Relaxed structures from a DFT study of these cases:
- the reaction O-H* + Ru(EtCp)2 → O-Ru(EtCp)* + EtCpH (Ru(EtCp)2 = bis(ethylcyclopentadienyl)ruthenium) at a full inhibitor layer of (dimethylamino)trimethylsilane (bound by SiMe3(NMe2) + H* → SiC3H9* + C2H7N; 2.8 per nm²), less one molecule per cell, on amorphous SiO2 with 4.1 OH per nm²
- bis(ethylcyclopentadienyl)ruthenium adsorbed on a full inhibitor layer of (dimethylamino)trimethylsilane (bound by SiMe3(NMe2) + H* → SiC3H9* + C2H7N; 2.8 per nm²), less one molecule per cell, on amorphous SiO2 with 4.1 OH per nm²
- the reaction O-[C3H9Si]* + Ru(EtCp)2 → O-Ru(EtCp)* + [C3H9Si]EtCp (Ru(EtCp)2 = bis(ethylcyclopentadienyl)ruthenium) at a full inhibitor layer of (dimethylamino)trimethylsilane (bound by SiMe3(NMe2) + H* → SiC3H9* + C2H7N; 2.8 per nm²), less one molecule per cell, on amorphous SiO2 with 4.1 OH per nm²
- bis(ethylcyclopentadienyl)ruthenium adsorbed on a full inhibitor layer of (dimethylamino)trimethylsilane (bound by SiMe3(NMe2) + H* → SiC3H9* + C2H7N; 2.8 per nm²) on amorphous SiO2 with 4.1 OH per nm²
- the reaction O-[C3H9Si]* + Ru(EtCp)2 → O-Ru(EtCp)* + [C3H9Si]EtCp (Ru(EtCp)2 = bis(ethylcyclopentadienyl)ruthenium) at a full inhibitor layer of (dimethylamino)trimethylsilane (bound by SiMe3(NMe2) + H* → SiC3H9* + C2H7N; 2.8 per nm²) on amorphous SiO2 with 4.1 OH per nm²
- the reaction O-H* + Ru(EtCp)2 → O-Ru(EtCp)* + EtCpH (Ru(EtCp)2 = bis(ethylcyclopentadienyl)ruthenium) at a full inhibitor layer of (dimethylamino)trimethylsilane (bound by SiMe3(NMe2) + H* → SiC3H9* + C2H7N; 2.8 per nm²) on amorphous SiO2 with 4.1 OH per nm²

They can include metastable forms and reference structures, such as a clean host or a free molecule. Learned potentials proposed many of the starting structures, and made any amorphous part.

A slab (C26H62O60RuSi33), relaxed in r2SCAN+rVV10 with the first 34 atoms held:
182
Lattice="12.0481 0 0 -0.1842 12.0409 0 0 0 32.5" pbc="T T F"
H 6.495 8.504 6
H 1.397 2.37 6.221
H 5.891 4.253 6.189
H 11.44 11.547 6.236
O 0.269 11.591 6.618
O 0.771 2.226 6.933
O 8.161 3.645 7.092
H 10.633 4.226 7.212
Si 6.606 3.958 7.436
Si 6.571 8.685 7.449
Si 0.771 0.764 7.654
O 7.192 10.182 7.744
H 2.94 4.14 7.884
Si 9.444 3.98 8.027
O 5.941 2.668 8.148
O 7.549 7.546 8.092
O 5.076 8.57 8.086
O 2.237 0.405 8.21
O 6.488 5.182 8.481
O 9.145 0.083 8.704
O 11.695 0.874 8.784
O 9.067 5.368 8.81
O 3.884 10.753 8.875
O 9.703 2.679 8.951
Si 7.654 6.183 8.968
Si 7.948 10.878 9.001
Si 3.326 0.06 9.347
Si 10.2 1.178 9.301
Si 4.285 9.267 9.312
O 8.806 9.659 9.647
O 2.968 8.441 9.835
O 6.863 11.426 10.101
O 5.329 9.28 10.562
O 2.308 11.819 10.685
Si 3.004 4.301 9.329
O 2.995 5.895 9.467
O 4.466 1.167 9.662
Si 5.351 2.522 9.653
O 4.373 3.752 9.985
O 1.799 3.585 10.146
O 7.303 6.452 10.517
Si 2.838 7.023 10.583
O 6.544 2.649 10.744
O 10.335 1.103 10.908
Si 9.217 9.498 11.216
O 1.397 6.773 11.297
O 10.689 10.042 11.531
O 11.749 3.264 11.561
O 4.136 7.03 11.577
O 9.043 3.197 11.74
Si 1.316 3.309 11.671
O 9.024 7.976 11.697
Si 7.113 11.49 11.718
Si 10.449 2.379 11.918
Si 7.694 7.084 11.938
Si 4.984 8.389 11.907
Si 7.598 2.48 11.954
Si 2.006 0.288 12.135
O 7.896 0.896 12.062
O 8.201 10.381 12.095
O 1.993 1.923 12.219
O 0.312 11.857 12.388
O 6.425 7.96 12.517
O 1.735 4.565 12.639
Si 1.18 6.099 12.773
O 5.913 11.238 12.779
O 4.023 9.249 12.868
Si 11.384 10.667 12.855
O 8.027 5.977 13.05
O 2.75 11.595 13.248
O 10.675 1.891 13.43
O 7.04 2.905 13.415
O 11.75 6.046 13.444
O 0.218 9.43 13.424
O 1.939 7.201 13.705
Si 3.383 10.266 13.946
O 10.319 11.351 13.893
Si 1.148 8.483 14.363
Si 5.924 11.36 14.422
Si 10.166 0.803 14.51
H 4.186 3.458 14.6
Si 8.354 6.213 14.632
H 5.065 4.99 14.694
H 6.695 7.696 14.743
O 6.039 0.888 14.789
O 8.611 1.183 14.804
Si 7.211 1.994 14.761
O 9.74 7.055 14.762
H 1.497 2.216 14.933
Si 11.259 6.543 14.94
O 2.34 9.438 14.866
O 4.535 10.737 14.957
O 7.136 10.599 15.144
C 4.504 4.255 15.277
O 7.127 7.041 15.302
H 1.225 11.525 15.284
O 8.642 4.857 15.422
O 0.13 7.818 15.427
H 7.955 4.227 15.704
H 3.602 4.747 15.651
O 10.898 0.969 15.92
H 0.642 3.409 15.904
C 1.229 2.491 15.958
O 6.95 2.958 16.037
O 11.42 5.385 16.032
H 9.468 8.903 16.207
H 10.016 10.569 16.41
C 1.029 11.554 16.355
H 2.161 2.706 16.483
H 0.452 10.662 16.611
Si 0.299 1.072 16.719
Si 5.526 3.603 16.687
C 9.33 9.812 16.792
Si 7.583 10.419 16.754
H 1.991 11.487 16.871
H 4.357 1.427 17.03
H 6.441 8.251 17.137
H 2.708 9.1 17.225
H 10.153 2.967 17.281
H 6.591 5.753 17.342
H 8.48 0.696 17.356
H 6.731 0.523 17.514
H 5.364 9.608 17.503
C 4.64 2.282 17.649
C 6.393 9.248 17.575
C 7.684 0.012 17.655
Si 11.121 5.237 17.667
C 6.045 4.955 17.848
H 9.321 6.94 17.822
H 9.611 9.598 17.826
H 8.956 4.108 17.867
C 9.992 3.79 17.978
H 3.729 2.703 18.085
H 10.911 7.662 18.123
H 1.264 4.158 18.164
C 2.468 8.727 18.209
H 5.146 5.396 18.288
H 1.357 5.92 18.282
C 10.293 6.78 18.295
H 5.251 1.923 18.479
C 0.731 5.05 18.496
C 11.987 1.176 18.551
H 6.631 9.162 18.64
H 0.415 9.544 18.582
H 10.924 1 18.731
H 6.658 4.567 18.665
H 7.609 11.863 18.728
H 4.297 7.571 18.761
C 1.256 8.961 18.926
H 0.193 2.138 18.998
H 10.121 3.407 18.994
C 3.305 7.906 19.024
H 5.003 11.524 18.96
H 0.496 0.396 19.077
H 2.75 0.563 19.334
H 10.129 6.694 19.373
H 0.614 4.989 19.582
C 4.38 11.398 19.831
C 3.086 11.963 20.028
Ru 2.93 9.784 20.063
C 1.349 8.283 20.178
C 2.618 7.625 20.25
H 5.059 6.217 20.603
H 0.586 8.258 20.942
C 4.705 10.635 20.992
H 2.689 5.728 21.192
H 5.623 10.089 21.156
C 2.613 11.546 21.31
C 3.088 6.737 21.359
C 4.604 6.659 21.491
H 5.03 7.656 21.618
H 1.663 11.813 21.746
C 3.615 10.721 21.918
H 4.889 6.046 22.347
H 2.648 7.084 22.299
H 1.636 9.203 23.112
H 4.174 9.202 23.281
C 3.584 10.123 23.289
C 2.183 9.837 23.812
H 1.611 10.758 23.941
H 4.097 10.803 23.982
H 2.223 9.334 24.779

A slab (C26H62O60RuSi33), relaxed in r2SCAN+rVV10 with the first 34 atoms held:
182
Lattice="12.0481 0 0 -0.1842 12.0409 0 0 0 32.5" pbc="T T F"
H 6.495 8.504 6
H 1.397 2.37 6.221
H 5.891 4.253 6.189
H 11.44 11.547 6.236
O 0.269 11.591 6.618
O 0.771 2.226 6.933
O 8.161 3.645 7.092
H 10.633 4.226 7.212
Si 6.606 3.958 7.436
Si 6.571 8.685 7.449
Si 0.771 0.764 7.654
O 7.192 10.182 7.744
H 2.94 4.14 7.884
Si 9.444 3.98 8.027
O 5.941 2.668 8.148
O 7.549 7.546 8.092
O 5.076 8.57 8.086
O 2.237 0.405 8.21
O 6.488 5.182 8.481
O 9.145 0.083 8.704
O 11.695 0.874 8.784
O 9.067 5.368 8.81
O 3.884 10.753 8.875
O 9.703 2.679 8.951
Si 7.654 6.183 8.968
Si 7.948 10.878 9.001
Si 3.326 0.06 9.347
Si 10.2 1.178 9.301
Si 4.285 9.267 9.312
O 8.806 9.659 9.647
O 2.968 8.441 9.835
O 6.863 11.426 10.101
O 5.329 9.28 10.562
O 2.308 11.819 10.685
Si 3.003 4.301 9.328
O 2.991 5.896 9.468
O 4.466 1.167 9.662
Si 5.351 2.523 9.653
O 4.373 3.753 9.984
O 1.799 3.584 10.144
O 7.297 6.459 10.513
Si 2.837 7.023 10.585
O 6.542 2.649 10.747
O 10.334 1.104 10.909
Si 9.218 9.499 11.216
O 1.397 6.776 11.301
O 10.69 10.044 11.534
O 11.748 3.266 11.557
O 4.135 7.03 11.577
O 9.039 3.196 11.74
Si 1.316 3.309 11.668
O 9.023 7.978 11.697
Si 7.113 11.487 11.718
Si 10.448 2.382 11.916
Si 7.691 7.088 11.935
Si 4.982 8.39 11.908
Si 7.595 2.478 11.957
Si 2.009 0.287 12.137
O 7.892 0.894 12.066
O 8.205 10.383 12.095
O 1.994 1.923 12.215
O 0.316 11.857 12.391
O 6.423 7.962 12.52
O 1.736 4.564 12.637
Si 1.18 6.097 12.775
O 5.914 11.225 12.777
O 4.014 9.246 12.866
Si 11.384 10.67 12.858
O 8.022 5.97 13.033
O 2.753 11.596 13.254
O 10.678 1.899 13.428
O 7.04 2.899 13.42
O 11.749 6.037 13.446
O 0.212 9.431 13.431
O 1.933 7.2 13.711
Si 3.381 10.263 13.949
O 10.325 11.361 13.898
Si 1.141 8.481 14.368
Si 5.932 11.344 14.421
Si 10.176 0.815 14.515
H 4.179 3.533 14.619
Si 8.352 6.176 14.617
O 6.047 0.872 14.785
O 8.62 1.184 14.812
Si 7.213 1.984 14.764
H 1.511 2.21 14.796
H 5.109 5.03 14.776
O 9.727 7.036 14.758
H 6.667 7.627 14.775
Si 11.25 6.534 14.939
O 2.334 9.44 14.87
O 4.542 10.72 14.958
O 7.151 10.59 15.137
C 4.52 4.292 15.328
O 7.113 6.965 15.314
H 1.159 11.452 15.31
O 8.656 4.8 15.365
O 0.118 7.812 15.426
H 0.653 3.432 15.733
H 7.96 4.2 15.688
H 3.633 4.801 15.717
C 1.254 2.525 15.813
O 10.921 0.994 15.919
O 6.944 2.938 16.045
O 11.405 5.379 16.036
H 9.552 8.951 16.14
H 2.19 2.776 16.314
H 10.072 10.621 16.381
C 1.053 11.591 16.385
Si 0.348 1.144 16.663
Si 5.519 3.559 16.714
C 9.4 9.844 16.745
Si 7.64 10.417 16.736
H 0.497 10.734 16.775
H 2.057 11.562 16.817
H 4.34 1.372 16.933
H 6.597 8.206 17.157
H 2.932 8.933 17.204
H 9.995 2.995 17.313
H 8.51 0.698 17.353
H 6.763 0.502 17.516
H 6.565 5.679 17.476
H 5.451 9.52 17.467
C 7.724 0.002 17.649
C 4.606 2.199 17.597
C 6.495 9.211 17.568
Si 11.075 5.234 17.665
H 8.851 4.234 17.807
H 9.35 7.01 17.758
H 9.688 9.611 17.774
C 6.043 4.843 17.946
H 3.683 2.604 18.023
C 9.859 3.855 17.97
H 1.183 4.081 18.12
H 10.948 7.667 18.143
C 2.7 8.535 18.181
H 1.318 5.832 18.33
C 10.291 6.807 18.277
H 5.191 1.803 18.429
H 5.153 5.24 18.441
C 0.075 1.359 18.49
C 0.671 4.967 18.5
H 6.711 9.164 18.64
H 0.622 9.289 18.553
H 6.686 4.414 18.718
H 4.564 7.439 18.748
H 7.656 11.846 18.719
H 11.666 2.301 18.776
H 11.488 0.547 18.855
C 1.477 8.724 18.896
H 1.031 1.284 19.012
H 9.917 3.51 19.006
C 3.557 7.735 18.997
H 5.188 11.359 19.015
H 2.883 0.309 19.205
H 10.062 6.719 19.343
H 0.556 4.849 19.581
C 4.524 11.24 19.856
Ru 3.109 9.593 20.044
C 3.199 11.762 19.959
C 2.862 7.435 20.209
C 1.566 8.046 20.153
H 11.887 7.072 20.897
H 3.252 6.849 21.028
H 0.568 11.71 20.966
H 11.87 8.814 21.071
C 4.806 10.52 21.055
C 0.466 7.933 21.161
C 2.648 11.369 21.222
H 5.725 10.003 21.286
H 1.787 1.872 21.572
C 1.313 11.77 21.763
C 3.654 10.605 21.897
C 1.513 1.146 22.341
H 1.007 11.056 22.533
C 0.946 7.78 22.598
H 0.532 1.423 22.732
H 1.521 6.861 22.729
H 1.587 8.617 22.878
H 3.554 10.168 22.88
H 2.241 1.229 23.15
H 0.102 7.741 23.289

A slab (C26H62O60RuSi33), relaxed in r2SCAN+rVV10 with the first 34 atoms held:
182
Lattice="12.0481 0 0 -0.1842 12.0409 0 0 0 32.5" pbc="T T F"
H 6.495 8.504 6
H 1.397 2.37 6.221
H 5.891 4.253 6.189
H 11.44 11.547 6.236
O 0.269 11.591 6.618
O 0.771 2.226 6.933
O 8.161 3.645 7.092
H 10.633 4.226 7.212
Si 6.606 3.958 7.436
Si 6.571 8.685 7.449
Si 0.771 0.764 7.654
O 7.192 10.182 7.744
H 2.94 4.14 7.884
Si 9.444 3.98 8.027
O 5.941 2.668 8.148
O 7.549 7.546 8.092
O 5.076 8.57 8.086
O 2.237 0.405 8.21
O 6.488 5.182 8.481
O 9.145 0.083 8.704
O 11.695 0.874 8.784
O 9.067 5.368 8.81
O 3.884 10.753 8.875
O 9.703 2.679 8.951
Si 7.654 6.183 8.968
Si 7.948 10.878 9.001
Si 3.326 0.06 9.347
Si 10.2 1.178 9.301
Si 4.285 9.267 9.312
O 8.806 9.659 9.647
O 2.968 8.441 9.835
O 6.863 11.426 10.101
O 5.329 9.28 10.562
O 2.308 11.819 10.685
Si 3.003 4.301 9.328
O 2.995 5.896 9.466
O 4.466 1.167 9.662
Si 5.351 2.522 9.653
O 4.373 3.752 9.985
O 1.799 3.586 10.146
O 7.302 6.453 10.516
Si 2.838 7.022 10.583
O 6.543 2.65 10.744
O 10.335 1.104 10.909
Si 9.216 9.498 11.216
O 1.398 6.773 11.296
O 10.688 10.043 11.533
O 11.748 3.265 11.56
O 4.136 7.029 11.576
O 9.041 3.198 11.74
Si 1.316 3.309 11.67
O 9.023 7.978 11.698
Si 7.113 11.49 11.718
Si 10.448 2.381 11.917
Si 7.694 7.084 11.938
Si 4.984 8.389 11.907
Si 7.597 2.48 11.954
Si 2.006 0.288 12.135
O 7.894 0.897 12.063
O 8.202 10.383 12.095
O 1.993 1.923 12.218
O 0.313 11.858 12.388
O 6.424 7.958 12.518
O 1.735 4.565 12.639
Si 1.18 6.099 12.771
O 5.912 11.235 12.777
O 4.02 9.247 12.866
Si 11.384 10.668 12.856
O 8.027 5.974 13.046
O 2.75 11.594 13.249
O 10.675 1.895 13.429
O 7.038 2.905 13.415
O 11.749 6.044 13.441
O 0.216 9.431 13.426
O 1.937 7.201 13.705
Si 3.382 10.265 13.946
O 10.322 11.356 13.896
Si 1.146 8.482 14.363
Si 5.924 11.356 14.42
Si 10.166 0.808 14.511
H 4.164 3.448 14.621
Si 8.356 6.194 14.63
H 5.06 4.969 14.711
O 6.037 0.885 14.786
O 8.61 1.182 14.801
Si 7.209 1.991 14.759
O 9.738 7.042 14.765
H 6.679 7.655 14.751
H 1.52 2.179 14.904
Si 11.26 6.537 14.939
O 2.339 9.437 14.867
O 4.535 10.732 14.956
O 7.139 10.599 15.14
C 4.495 4.24 15.297
O 7.124 7.008 15.309
H 1.187 11.483 15.295
O 8.652 4.83 15.402
O 0.126 7.815 15.425
H 7.961 4.212 15.702
H 3.6 4.742 15.678
O 10.896 0.983 15.921
C 1.252 2.471 15.925
H 0.675 3.395 15.858
O 6.948 2.948 16.04
O 11.43 5.378 16.028
H 9.471 8.89 16.199
H 2.185 2.683 16.449
H 10.021 10.557 16.377
C 1.004 11.538 16.367
H 0.42 10.658 16.649
Si 0.304 1.077 16.709
Si 5.522 3.579 16.698
Si 7.594 10.415 16.748
C 9.339 9.805 16.775
H 1.973 11.472 16.87
H 4.361 1.395 17.03
H 6.446 8.248 17.132
H 2.733 9.156 17.25
H 8.498 0.69 17.348
H 10.15 2.972 17.313
H 6.57 5.734 17.363
H 6.75 0.518 17.519
H 5.372 9.611 17.486
C 6.4 9.246 17.567
C 7.704 0.006 17.652
C 4.643 2.247 17.654
Si 11.145 5.238 17.666
H 9.366 6.96 17.845
H 9.632 9.603 17.809
H 8.963 4.147 17.854
C 6.039 4.924 17.868
C 9.992 3.813 17.99
H 3.733 2.664 18.095
H 1.292 4.145 18.124
H 10.971 7.671 18.09
C 2.507 8.751 18.224
H 5.14 5.351 18.322
H 1.385 5.905 18.277
C 10.35 6.798 18.295
C 12.017 1.219 18.541
H 5.258 1.885 18.481
C 0.762 5.03 18.479
H 6.627 9.162 18.634
H 6.666 4.537 18.674
H 4.341 7.571 18.706
H 0.468 9.572 18.666
H 7.637 11.855 18.724
H 10.992 0.905 18.754
H 0.097 2.223 18.942
H 10.095 3.451 19.015
C 3.356 7.901 18.999
C 1.309 8.97 18.972
H 5.099 11.479 19.043
H 0.636 0.544 19.084
H 2.859 0.537 19.431
H 10.212 6.733 19.378
H 0.654 4.949 19.565
C 4.474 11.343 19.911
Ru 3.006 9.743 20.103
C 3.185 11.919 20.116
C 2.69 7.584 20.229
C 1.423 8.252 20.202
H 5.17 6.253 20.534
H 0.675 8.208 20.981
H 2.801 5.642 21.062
C 4.785 10.55 21.057
H 5.695 9.988 21.211
C 3.171 6.649 21.294
C 4.686 6.602 21.448
C 2.701 11.478 21.386
H 5.079 7.595 21.669
H 1.749 11.741 21.822
C 3.691 10.627 21.98
H 2.708 6.93 22.245
H 4.975 5.924 22.252
H 1.711 9.073 23.148
H 4.24 9.086 23.325
C 3.65 10.006 23.342
C 2.246 9.712 23.852
H 1.667 10.629 23.975
H 4.158 10.677 24.047
H 2.28 9.211 24.82

A slab (C12H44O60Si33), relaxed in r2SCAN+rVV10 with the first 34 atoms held:
149
Lattice="12.0481 0 0 -0.1842 12.0409 0 0 0 27.5" pbc="T T F"
H 6.495 8.504 6
H 1.397 2.37 6.221
H 5.891 4.253 6.189
H 11.44 11.547 6.235
O 0.269 11.591 6.618
O 0.771 2.226 6.933
O 8.161 3.645 7.092
H 10.633 4.226 7.212
Si 6.606 3.958 7.436
Si 6.571 8.685 7.449
Si 0.771 0.764 7.654
O 7.192 10.182 7.743
H 2.94 4.14 7.884
Si 9.444 3.98 8.027
O 5.941 2.668 8.148
O 7.549 7.546 8.092
O 5.076 8.57 8.086
O 2.237 0.405 8.21
O 6.488 5.182 8.481
O 9.145 0.083 8.704
O 11.695 0.874 8.784
O 9.067 5.368 8.81
O 3.884 10.753 8.875
O 9.703 2.679 8.951
Si 7.654 6.183 8.968
Si 7.948 10.878 9
Si 3.326 0.06 9.347
Si 10.2 1.178 9.301
Si 4.285 9.267 9.312
O 8.806 9.659 9.647
O 2.968 8.441 9.835
O 6.863 11.426 10.101
O 5.329 9.28 10.562
O 2.308 11.819 10.685
Si 3.008 4.298 9.328
O 3.026 5.894 9.453
O 4.472 1.161 9.663
Si 5.357 2.517 9.658
O 4.372 3.74 9.991
O 1.793 3.604 10.15
O 7.296 6.458 10.514
Si 2.856 7.017 10.57
O 6.546 2.644 10.759
O 10.334 1.097 10.91
Si 9.209 9.49 11.215
O 1.412 6.767 11.27
O 10.68 10.045 11.51
O 11.748 3.25 11.583
O 4.143 7.03 11.575
Si 1.316 3.312 11.675
O 9.019 7.971 11.704
Si 7.107 11.48 11.718
O 9.048 3.178 11.77
Si 10.454 2.356 11.94
Si 7.686 7.08 11.94
Si 4.98 8.394 11.912
Si 7.599 2.467 11.974
Si 1.998 0.294 12.127
O 7.893 0.882 12.075
O 8.193 10.371 12.097
O 1.997 1.927 12.212
O 0.304 11.861 12.375
O 6.42 7.962 12.524
O 1.734 4.569 12.643
Si 1.186 6.108 12.743
Si 11.387 10.658 12.83
O 5.9 11.226 12.771
O 4.006 9.241 12.876
O 8.004 5.955 13.038
O 2.741 11.597 13.236
O 10.687 1.852 13.45
O 7.053 2.88 13.444
O 11.733 6.084 13.356
O 0.223 9.413 13.371
O 1.941 7.203 13.692
Si 3.358 10.271 13.943
O 10.333 11.312 13.899
Si 1.139 8.483 14.337
Si 5.909 11.337 14.415
Si 10.186 0.76 14.533
Si 8.34 6.154 14.623
O 9.726 6.995 14.748
H 6.673 7.618 14.75
O 6.057 0.859 14.801
O 8.633 1.146 14.828
Si 7.234 1.959 14.783
H 4.145 3.164 14.76
H 4.896 4.765 14.776
Si 11.259 6.523 14.871
O 2.29 9.478 14.869
H 1.889 0.951 14.953
O 4.508 10.744 14.953
O 7.1 10.541 15.134
O 7.115 6.973 15.313
C 4.421 4.004 15.402
O 8.644 4.791 15.392
O 0.104 7.808 15.378
H 1.291 2.495 15.555
H 7.96 4.181 15.724
H 3.496 4.432 15.799
O 10.925 0.886 15.948
C 1.622 1.497 15.859
O 11.507 5.329 15.906
H 0.072 10.302 16.041
O 6.98 2.901 16.078
H 9.824 9.99 16.218
H 2.536 1.605 16.444
H 9.05 8.436 16.478
Si 0.278 0.621 16.798
Si 5.552 3.479 16.781
C 9.096 9.461 16.835
Si 7.454 10.299 16.759
C 0.37 10.83 16.945
H 5.936 8.347 17.006
H 1.418 10.596 17.142
H 4.618 1.223 17.265
H 6.506 5.715 17.287
H 8.629 0.467 17.368
H 10.224 3.019 17.378
H 6.871 0.505 17.531
H 1.542 3.811 17.507
C 6.088 9.293 17.527
H 5.142 9.841 17.526
Si 11.49 5.16 17.559
C 7.572 11.925 17.665
C 4.804 2.138 17.832
H 1.852 5.526 17.789
H 11.818 10.423 17.762
H 9.211 4.37 17.873
C 6.056 4.902 17.859
H 9.469 9.454 17.863
C 10.19 3.909 18.009
C 1.186 4.695 18.038
H 11.708 7.592 18.057
H 3.849 2.486 18.237
H 10.026 7.064 18.15
H 5.176 5.306 18.369
C 11.055 6.777 18.374
C 0.103 1.245 18.541
H 0.144 2.325 18.646
H 6.763 4.579 18.627
H 6.34 9.062 18.566
H 5.449 1.893 18.678
H 7.658 11.712 18.735
H 11.212 0.895 18.979
H 0.919 0.818 19.132
H 10.276 3.595 19.053
H 1.278 4.506 19.111
H 11.138 6.676 19.46

A slab (C12H44O60Si33), relaxed in r2SCAN+rVV10 with the first 34 atoms held:
149
Lattice="12.0481 0 0 -0.1842 12.0409 0 0 0 27.5" pbc="T T F"
H 6.495 8.504 6
H 1.397 2.37 6.221
H 5.891 4.253 6.189
H 11.44 11.547 6.235
O 0.269 11.591 6.618
O 0.771 2.226 6.933
O 8.161 3.645 7.092
H 10.633 4.226 7.212
Si 6.606 3.958 7.436
Si 6.571 8.685 7.449
Si 0.771 0.764 7.654
O 7.192 10.182 7.743
H 2.94 4.14 7.884
Si 9.444 3.98 8.027
O 5.941 2.668 8.148
O 7.549 7.546 8.092
O 5.076 8.57 8.086
O 2.237 0.405 8.21
O 6.488 5.182 8.481
O 9.145 0.083 8.704
O 11.695 0.874 8.784
O 9.067 5.368 8.81
O 3.884 10.753 8.875
O 9.703 2.679 8.951
Si 7.654 6.183 8.968
Si 7.948 10.878 9
Si 3.326 0.06 9.347
Si 10.2 1.178 9.301
Si 4.285 9.267 9.312
O 8.806 9.659 9.647
O 2.968 8.441 9.835
O 6.863 11.426 10.101
O 5.329 9.28 10.562
O 2.308 11.819 10.685
Si 3.012 4.306 9.33
O 3.01 5.899 9.48
O 4.467 1.165 9.66
Si 5.356 2.516 9.658
O 4.377 3.747 9.989
O 1.797 3.608 10.147
O 7.326 6.459 10.521
Si 2.845 7.03 10.592
O 6.542 2.624 10.764
O 10.35 1.095 10.906
Si 9.195 9.49 11.218
O 1.402 6.784 11.309
O 10.67 10.057 11.479
O 11.751 3.28 11.575
O 4.124 7.047 11.602
O 9.049 3.192 11.727
Si 1.325 3.33 11.673
O 9.033 7.975 11.731
Si 7.108 11.498 11.712
Si 10.456 2.373 11.897
Si 4.994 8.398 11.926
Si 7.607 2.464 11.97
Si 7.702 7.072 11.964
Si 1.997 0.312 12.123
O 7.939 0.885 12.075
O 8.164 10.361 12.093
O 2 1.945 12.211
O 0.291 11.902 12.344
O 6.427 7.935 12.519
O 1.751 4.582 12.646
O 5.862 11.314 12.727
Si 1.201 6.118 12.786
Si 11.373 10.695 12.785
O 4.031 9.27 12.889
O 8.064 5.921 13.02
O 2.725 11.625 13.245
O 0.228 9.469 13.343
O 10.662 1.922 13.431
O 7.078 2.889 13.438
O 11.776 6.024 13.475
O 1.921 7.247 13.723
O 10.276 11.354 13.801
Si 3.374 10.307 13.943
H 10.041 3.835 14.141
Si 1.127 8.553 14.331
Si 5.918 11.392 14.373
Si 10.203 0.78 14.496
Si 8.64 5.634 14.507
H 4.089 2.976 14.682
O 9.313 4.165 14.674
O 6.131 0.895 14.814
Si 7.287 2.029 14.82
H 4.706 4.63 14.806
O 8.687 1.201 14.912
O 9.739 6.788 14.872
O 2.291 9.527 14.87
O 4.518 10.816 14.944
Si 11.329 6.532 14.982
O 7.128 10.542 14.976
C 4.276 3.801 15.375
O 0.06 7.921 15.373
O 7.461 5.669 15.603
O 11.117 0.837 15.793
H 3.308 4.131 15.764
H 9.57 8.878 15.949
H 7.305 4.777 15.955
O 6.933 2.966 16.096
O 11.712 5.459 16.114
H 6.598 7.728 16.203
H 9.838 10.587 16.275
Si 7.465 10.033 16.53
H 1.487 11.141 16.501
H 1.927 1.891 16.558
C 9.282 9.706 16.595
H 0.594 3.01 16.821
Si 5.406 3.294 16.763
C 6.424 8.544 16.905
H 5.364 8.81 16.872
H 4.532 0.98 17.04
H 0.054 10.261 17.043
Si 11.946 0.68 17.206
C 1.08 2.116 17.213
C 0.681 11.136 17.234
H 7.683 0.298 17.487
H 5.852 5.64 17.504
H 10.15 3.677 17.609
H 9.591 9.47 17.614
C 4.749 1.828 17.691
C 7.026 11.386 17.732
Si 11.724 5.561 17.782
H 5.946 11.537 17.764
H 1.994 4.675 17.918
H 6.642 8.166 17.908
C 5.664 4.678 17.981
H 1.966 6.439 18.004
H 9.896 7.209 17.998
H 11.463 8.032 17.97
H 3.82 2.123 18.185
H 1.474 2.34 18.206
H 1.14 11.005 18.219
C 1.455 5.529 18.33
C 10.934 7.151 18.336
C 10.693 4.148 18.433
H 9.94 1.415 18.496
H 5.447 1.505 18.466
C 10.715 0.657 18.605
H 4.766 4.78 18.597
H 10.042 11.722 18.644
H 6.5 4.46 18.652
H 7.345 11.105 18.74
H 11.284 3.38 18.929
H 9.954 4.514 19.149
H 1.527 5.48 19.42
H 10.927 7.187 19.429
H 11.209 0.815 19.568
